Relaxed structures: Cmcm Zr3AlN(010) on Cmcm TlI(010)

3 cells of Zr3AlN(010) on 4 of TlI(010), with [001] along [100]; the film is strained by +3.4% and +2.3% in the plane and −1.8% along its normal. The learned potential PET-MAD placed the film on the substrate, for up to three pairs of terminations. DFT then relaxed up to 6 Å on each side of the interface, with the rest of the substrate held and the rest of the film rigid, and the same atoms of each slab alone.

The interface (12 Al, 24 I, 12 N, 24 Tl and 36 Zr atoms), relaxed in r2SCAN+rVV10:
108
Lattice="9.1852 0 0 0 10.4305 0 0 0 43.2" pbc="T T F"
Tl 2.294 3.899 7.541
Tl 6.887 3.899 7.541
Tl 2.294 9.114 7.541
Tl 6.887 9.114 7.541
I 4.587 1.3 7.899
I 9.18 1.3 7.899
I 4.587 6.515 7.899
I 9.18 6.515 7.899
I 2.303 3.916 10.851
I 6.896 3.916 10.851
I 2.303 9.131 10.851
I 6.896 9.131 10.851
Tl 0.001 1.306 11.214
Tl 4.593 1.306 11.214
Tl 0.001 6.521 11.214
Tl 4.593 6.521 11.214
Tl 0 3.911 13.952
Tl 4.593 3.911 13.952
Tl 0 9.127 13.952
Tl 4.593 9.127 13.952
I 2.296 1.304 14.351
I 6.889 1.304 14.351
I 2.296 6.519 14.351
I 6.889 6.519 14.351
I 0 3.911 17.273
I 4.593 3.911 17.273
I 0 9.127 17.273
I 4.593 9.127 17.273
Tl 2.296 1.304 17.672
Tl 6.889 1.304 17.672
Tl 2.296 6.519 17.672
Tl 6.889 6.519 17.672
Tl 2.066 3.914 20.296
Tl 6.827 3.913 20.255
Tl 2.105 9.129 20.289
Tl 6.63 9.129 20.317
I 9.068 1.075 20.777
I 9.068 6.753 20.775
I 4.464 1.53 20.89
I 4.465 6.3 20.891
Tl 0.12 3.917 22.811
Tl 4.277 9.131 22.803
Tl 6.268 3.918 23.491
Tl 1.543 9.133 23.943
I 6.987 0.616 24.072
I 6.988 7.22 24.072
I 2.488 2.045 24.451
I 2.487 5.791 24.452
Zr 5.144 2.208 25.955
Zr 8.698 2.219 25.956
Zr 5.146 5.628 25.955
Zr 8.702 5.619 25.956
Zr 5.188 9.133 25.951
Zr 8.543 9.134 25.994
Zr 2.284 3.918 26.837
Zr 2.291 0.359 26.875
Zr 2.291 7.478 26.874
N 4.661 0.444 27.245
N 4.661 7.392 27.245
N 9.12 0.459 27.284
N 4.619 3.918 27.263
N 9.168 3.918 27.301
N 9.121 7.379 27.285
Zr 6.898 3.919 27.905
Zr 6.893 0.468 27.973
Zr 6.894 7.368 27.973
Zr 0.396 2.183 28.745
Zr 4.195 2.182 28.725
Zr 0.396 5.653 28.745
Zr 4.195 5.654 28.725
Zr 0.364 9.133 28.744
Zr 4.225 9.133 28.71
Al 2.295 0.429 30.107
Al 2.299 3.918 30.113
Al 2.295 7.407 30.107
Al 6.88 2.195 30.188
Al 6.88 5.642 30.189
Al 6.885 9.134 30.191
Zr 4.945 0.442 31.506
Zr 8.82 0.441 31.507
Zr 4.945 3.919 31.506
Zr 8.82 3.918 31.507
Zr 4.945 7.396 31.506
Zr 8.82 7.395 31.507
Zr 2.293 2.179 32.437
Zr 2.293 5.656 32.437
Zr 2.293 9.133 32.437
N 0.002 2.179 32.95
N 4.579 2.18 32.95
N 0.002 5.656 32.95
N 4.579 5.657 32.95
N 0.002 9.133 32.95
N 4.579 9.134 32.95
Zr 6.88 2.18 33.369
Zr 6.88 5.656 33.369
Zr 6.88 9.133 33.369
Zr 0.372 0.439 34.385
Zr 4.212 0.442 34.386
Zr 0.372 3.916 34.385
Zr 4.212 3.919 34.386
Zr 0.372 7.393 34.385
Zr 4.212 7.395 34.386
Al 6.885 0.443 35.597
Al 6.885 3.92 35.597
Al 6.885 7.397 35.597
Al 2.288 2.178 35.684
Al 2.288 5.654 35.684
Al 2.288 9.131 35.684

The strained slab of Cmcm Zr3AlN(010) alone (12 Al, 12 N and 36 Zr atoms), relaxed in r2SCAN+rVV10:
60
Lattice="9.1852 0 0 0 10.4305 0 0 0 23.04" pbc="T T F"
Zr 5.131 2.185 6.692
Zr 8.68 2.186 6.693
Zr 5.131 5.662 6.692
Zr 8.68 5.662 6.693
Zr 5.131 9.139 6.692
Zr 8.68 9.139 6.693
Zr 2.313 0.447 7.575
Zr 2.313 3.924 7.575
Zr 2.313 7.4 7.575
N 4.646 0.447 7.936
N 9.166 0.447 7.937
N 4.646 3.924 7.936
N 9.165 3.924 7.937
N 4.646 7.401 7.936
N 9.165 7.401 7.937
Zr 6.906 0.447 8.588
Zr 6.906 3.924 8.588
Zr 6.906 7.401 8.588
Zr 0.405 2.185 9.44
Zr 4.221 2.185 9.44
Zr 0.405 5.662 9.44
Zr 4.221 5.662 9.44
Zr 0.405 9.139 9.44
Zr 4.221 9.139 9.44
Al 2.313 0.447 10.792
Al 2.313 3.924 10.792
Al 2.313 7.401 10.792
Al 6.906 2.186 10.869
Al 6.906 5.662 10.869
Al 6.906 9.139 10.869
Zr 4.969 0.448 12.195
Zr 8.843 0.447 12.195
Zr 4.969 3.925 12.195
Zr 8.843 3.924 12.195
Zr 4.969 7.402 12.195
Zr 8.843 7.401 12.195
Zr 2.317 2.185 13.126
Zr 2.317 5.662 13.126
Zr 2.317 9.139 13.126
N 0.025 2.185 13.639
N 4.602 2.186 13.639
N 0.025 5.662 13.639
N 4.602 5.662 13.639
N 0.025 9.139 13.639
N 4.602 9.139 13.639
Zr 6.904 2.185 14.058
Zr 6.904 5.662 14.058
Zr 6.904 9.139 14.058
Zr 0.396 0.445 15.073
Zr 4.236 0.448 15.075
Zr 0.396 3.922 15.073
Zr 4.236 3.924 15.075
Zr 0.396 7.399 15.073
Zr 4.236 7.401 15.075
Al 6.908 0.449 16.286
Al 6.908 3.926 16.286
Al 6.908 7.402 16.286
Al 2.311 2.183 16.373
Al 2.311 5.66 16.373
Al 2.311 9.137 16.373

The interface (12 Al, 24 I, 12 N, 24 Tl and 36 Zr atoms), relaxed in r2SCAN+rVV10:
108
Lattice="9.1852 0 0 0 10.4305 0 0 0 43.2" pbc="T T F"
Tl 2.294 3.899 7.01
Tl 6.887 3.899 7.01
Tl 2.294 9.114 7.01
Tl 6.887 9.114 7.01
I 4.587 1.3 7.368
I 9.18 1.3 7.368
I 4.587 6.515 7.368
I 9.18 6.515 7.368
I 2.303 3.916 10.321
I 6.896 3.916 10.321
I 2.303 9.131 10.321
I 6.896 9.131 10.321
Tl 0.001 1.306 10.683
Tl 4.593 1.306 10.683
Tl 0.001 6.521 10.683
Tl 4.593 6.521 10.683
Tl 0 3.911 13.421
Tl 4.593 3.911 13.421
Tl 0 9.127 13.421
Tl 4.593 9.127 13.421
I 2.296 1.304 13.82
I 6.889 1.304 13.82
I 2.296 6.519 13.82
I 6.889 6.519 13.82
I 0 3.911 16.743
I 4.593 3.911 16.743
I 0 9.127 16.743
I 4.593 9.127 16.743
Tl 2.296 1.304 17.142
Tl 6.889 1.304 17.142
Tl 2.296 6.519 17.142
Tl 6.889 6.519 17.142
Tl 7 3.974 19.554
Tl 2.284 9.083 19.795
Tl 7.021 9.114 19.773
Tl 2.383 3.958 19.871
I 4.56 1.153 19.977
I 4.639 6.655 20.153
I 0.048 1.424 20.315
I 9.163 6.457 20.468
I 5.789 3.695 22.572
Tl 6.659 0.471 22.916
Tl 3.448 9.142 22.929
Tl 1.796 3.865 23.144
I 6.543 7.398 23.959
I 0.765 0.513 24.465
I 0.789 7.168 24.539
Tl 8.317 3.814 24.654
Al 4.231 3.861 24.903
Al 4.088 7.12 24.897
Al 4.326 0.641 24.963
Zr 2.405 9.083 26.302
Zr 2.372 2.198 26.402
Zr 2.377 5.523 26.417
Zr 6.113 5.556 26.448
Zr 6.032 9.169 26.374
Zr 6.111 2.214 26.457
Zr 8.828 0.432 27.303
Zr 8.829 7.359 27.329
Zr 8.806 3.874 27.509
N 1.941 0.401 27.749
N 6.545 7.369 27.737
N 6.536 0.424 27.77
N 1.955 3.876 27.83
N 1.954 7.36 27.763
N 6.497 3.9 27.879
Zr 4.223 0.422 28.299
Zr 4.245 7.355 28.281
Zr 4.247 3.887 28.378
Zr 1.545 2.126 29.245
Zr 1.549 5.649 29.245
Zr 1.553 9.101 29.176
Zr 6.912 9.109 29.204
Zr 6.915 2.131 29.27
Zr 6.909 5.652 29.266
Al 8.82 0.414 30.613
Al 4.227 2.15 30.615
Al 8.82 3.891 30.613
Al 4.227 5.626 30.615
Al 8.82 7.367 30.613
Al 4.227 9.103 30.615
Zr 2.307 0.412 32.006
Zr 6.143 0.411 32.005
Zr 2.307 3.888 32.006
Zr 6.143 3.888 32.005
Zr 2.307 7.365 32.006
Zr 6.143 7.364 32.005
Zr 8.822 2.149 32.896
Zr 8.822 5.626 32.896
Zr 8.822 9.103 32.896
N 1.913 2.15 33.447
N 6.538 2.149 33.45
N 1.913 5.627 33.447
N 6.538 5.626 33.45
N 1.913 9.104 33.447
N 6.538 9.103 33.45
Zr 4.225 2.148 33.842
Zr 4.225 5.625 33.842
Zr 4.225 9.102 33.842
Zr 1.496 0.412 34.844
Zr 6.959 0.408 34.841
Zr 1.496 3.889 34.844
Zr 6.959 3.885 34.841
Zr 1.496 7.366 34.844
Zr 6.959 7.362 34.841
Al 8.818 2.149 36.269
Al 8.818 5.625 36.269
Al 8.818 9.102 36.269

The strained slab of Cmcm Zr3AlN(010) alone (12 Al, 12 N and 36 Zr atoms), relaxed in r2SCAN+rVV10:
60
Lattice="9.1852 0 0 0 10.4305 0 0 0 25.6" pbc="T T F"
Al 4.246 0.419 7.161
Al 4.246 3.9 7.163
Al 4.246 7.367 7.163
Zr 2.41 2.157 8.59
Zr 6.081 2.157 8.591
Zr 2.405 5.634 8.591
Zr 6.086 5.634 8.592
Zr 2.41 9.11 8.59
Zr 6.08 9.11 8.591
Zr 8.837 0.419 9.634
Zr 8.837 3.896 9.635
Zr 8.837 7.372 9.635
N 1.95 0.419 9.957
N 6.54 0.418 9.958
N 1.949 3.895 9.958
N 6.54 3.895 9.959
N 1.949 7.373 9.958
N 6.54 7.373 9.959
Zr 4.245 0.418 10.522
Zr 4.245 3.896 10.521
Zr 4.245 7.371 10.521
Zr 1.552 2.158 11.453
Zr 6.938 2.157 11.454
Zr 1.552 5.634 11.454
Zr 6.938 5.634 11.456
Zr 1.552 9.111 11.453
Zr 6.938 9.111 11.454
Al 8.838 0.42 12.81
Al 4.245 2.156 12.811
Al 8.838 3.897 12.81
Al 4.245 5.633 12.811
Al 8.838 7.374 12.81
Al 4.245 9.11 12.811
Zr 2.324 0.418 14.203
Zr 6.161 0.417 14.201
Zr 2.324 3.895 14.203
Zr 6.161 3.894 14.201
Zr 2.324 7.372 14.203
Zr 6.161 7.371 14.201
Zr 8.839 2.156 15.092
Zr 8.839 5.633 15.092
Zr 8.839 9.109 15.092
N 1.931 2.156 15.643
N 6.555 2.156 15.647
N 1.931 5.633 15.643
N 6.555 5.633 15.647
N 1.931 9.11 15.643
N 6.555 9.109 15.647
Zr 4.242 2.155 16.039
Zr 4.242 5.631 16.039
Zr 4.242 9.108 16.039
Zr 1.514 0.419 17.041
Zr 6.977 0.415 17.038
Zr 1.514 3.896 17.041
Zr 6.977 3.892 17.038
Zr 1.514 7.373 17.041
Zr 6.977 7.369 17.038
Al 8.836 2.155 18.465
Al 8.836 5.632 18.465
Al 8.836 9.109 18.465

The interface (12 Al, 24 I, 12 N, 24 Tl and 36 Zr atoms), relaxed in r2SCAN+rVV10:
108
Lattice="9.1852 0 0 0 10.4305 0 0 0 43.2" pbc="T T F"
Tl 2.294 3.899 7.23
Tl 6.887 3.899 7.23
Tl 2.294 9.114 7.23
Tl 6.887 9.114 7.23
I 4.587 1.3 7.588
I 9.18 1.3 7.588
I 4.587 6.515 7.588
I 9.18 6.515 7.588
I 2.303 3.916 10.54
I 6.896 3.916 10.54
I 2.303 9.131 10.54
I 6.896 9.131 10.54
Tl 0.001 1.306 10.903
Tl 4.593 1.306 10.903
Tl 0.001 6.521 10.903
Tl 4.593 6.521 10.903
Tl 0 3.911 13.641
Tl 4.593 3.911 13.641
Tl 0 9.127 13.641
Tl 4.593 9.127 13.641
I 2.296 1.304 14.04
I 6.889 1.304 14.04
I 2.296 6.519 14.04
I 6.889 6.519 14.04
I 0 3.911 16.962
I 4.593 3.911 16.962
I 0 9.127 16.962
I 4.593 9.127 16.962
Tl 2.296 1.304 17.361
Tl 6.889 1.304 17.361
Tl 2.296 6.519 17.361
Tl 6.889 6.519 17.361
Tl 6.898 3.807 19.927
Tl 6.892 9.214 19.931
Tl 2.307 3.888 20.016
Tl 2.308 9.127 20.026
I 4.65 6.502 20.369
I 9.15 6.501 20.365
I 0.102 1.287 20.574
I 4.512 1.285 20.588
I 6.915 3.599 23.214
I 6.928 9.354 23.224
I 2.329 4.221 23.616
I 2.324 8.684 23.619
Tl 4.943 6.472 23.834
Tl 8.898 6.464 23.824
Tl 4.601 1.25 24.381
Tl 0.096 1.277 24.393
Al 6.94 2.979 26.076
Al 6.942 9.843 26.074
Al 2.348 4.525 26.284
Al 6.942 6.408 26.337
Al 2.348 8.319 26.287
Al 2.35 1.168 26.427
Zr 5.067 1.19 27.565
Zr 8.816 1.191 27.567
Zr 5.066 4.652 27.597
Zr 8.815 4.652 27.599
Zr 5.064 8.164 27.594
Zr 8.818 8.165 27.596
Zr 2.348 6.41 28.464
Zr 2.348 2.913 28.59
Zr 2.348 9.899 28.606
N 0.024 2.927 28.989
N 4.673 2.926 28.988
N 0.055 6.407 28.972
N 4.642 6.407 28.971
N 0.022 9.887 28.992
N 4.675 9.888 28.99
Zr 6.941 6.409 29.546
Zr 6.941 2.925 29.565
Zr 6.941 9.888 29.563
Zr 0.434 4.679 30.448
Zr 4.263 4.68 30.447
Zr 0.431 8.134 30.449
Zr 4.266 8.135 30.448
Zr 0.411 1.193 30.456
Zr 4.286 1.193 30.455
Al 2.349 2.931 31.738
Al 2.349 6.408 31.738
Al 2.349 9.885 31.738
Al 6.941 1.191 31.861
Al 6.941 4.667 31.861
Al 6.941 8.144 31.861
Zr 5.04 2.929 33.239
Zr 8.839 2.928 33.24
Zr 5.04 6.406 33.239
Zr 8.839 6.405 33.24
Zr 5.04 9.883 33.239
Zr 8.839 9.882 33.24
Zr 2.35 1.192 33.984
Zr 2.35 4.669 33.984
Zr 2.35 8.146 33.984
N 0.142 1.19 34.717
N 4.552 1.194 34.714
N 0.142 4.667 34.717
N 4.552 4.671 34.714
N 0.142 8.144 34.717
N 4.552 8.148 34.714
Zr 6.936 1.188 35.099
Zr 6.936 4.665 35.099
Zr 6.936 8.142 35.099
Zr 0.676 2.929 35.98
Zr 4.016 2.936 35.982
Zr 0.676 6.406 35.98
Zr 4.016 6.412 35.982
Zr 0.676 9.883 35.98
Zr 4.016 9.889 35.982

The strained slab of Cmcm Zr3AlN(010) alone (12 Al, 12 N and 36 Zr atoms), relaxed in r2SCAN+rVV10:
60
Lattice="9.1852 0 0 0 10.4305 0 0 0 23.04" pbc="T T F"
Al 6.955 2.925 6.637
Al 6.955 6.402 6.637
Al 6.955 9.879 6.637
Al 2.362 1.187 6.814
Al 2.362 4.664 6.814
Al 2.362 8.141 6.814
Zr 5.066 1.187 7.974
Zr 8.845 1.187 7.975
Zr 5.066 4.663 7.974
Zr 8.845 4.664 7.975
Zr 5.066 8.14 7.974
Zr 8.845 8.14 7.975
Zr 2.362 2.926 8.978
Zr 2.362 6.402 8.978
Zr 2.362 9.879 8.978
N 0.055 2.925 9.384
N 4.67 2.925 9.383
N 0.055 6.402 9.384
N 4.67 6.402 9.383
N 0.055 9.879 9.384
N 4.67 9.879 9.383
Zr 6.955 2.925 9.934
Zr 6.955 6.402 9.934
Zr 6.955 9.879 9.934
Zr 0.434 1.187 10.856
Zr 4.291 1.187 10.855
Zr 0.434 4.664 10.856
Zr 4.291 4.664 10.855
Zr 0.434 8.141 10.856
Zr 4.291 8.141 10.855
Al 2.363 2.927 12.133
Al 2.363 6.404 12.133
Al 2.363 9.88 12.133
Al 6.955 1.186 12.256
Al 6.955 4.663 12.256
Al 6.955 8.14 12.256
Zr 5.054 2.925 13.634
Zr 8.853 2.924 13.635
Zr 5.054 6.401 13.634
Zr 8.853 6.4 13.635
Zr 5.054 9.878 13.634
Zr 8.853 9.877 13.635
Zr 2.364 1.187 14.379
Zr 2.364 4.664 14.379
Zr 2.364 8.141 14.379
N 0.156 1.186 15.112
N 4.566 1.19 15.109
N 0.156 4.663 15.112
N 4.566 4.667 15.109
N 0.156 8.139 15.112
N 4.566 8.143 15.109
Zr 6.95 1.184 15.494
Zr 6.95 4.661 15.494
Zr 6.95 8.138 15.494
Zr 0.69 2.925 16.376
Zr 4.03 2.931 16.377
Zr 0.69 6.402 16.376
Zr 4.03 6.408 16.377
Zr 0.69 9.879 16.376
Zr 4.03 9.885 16.377
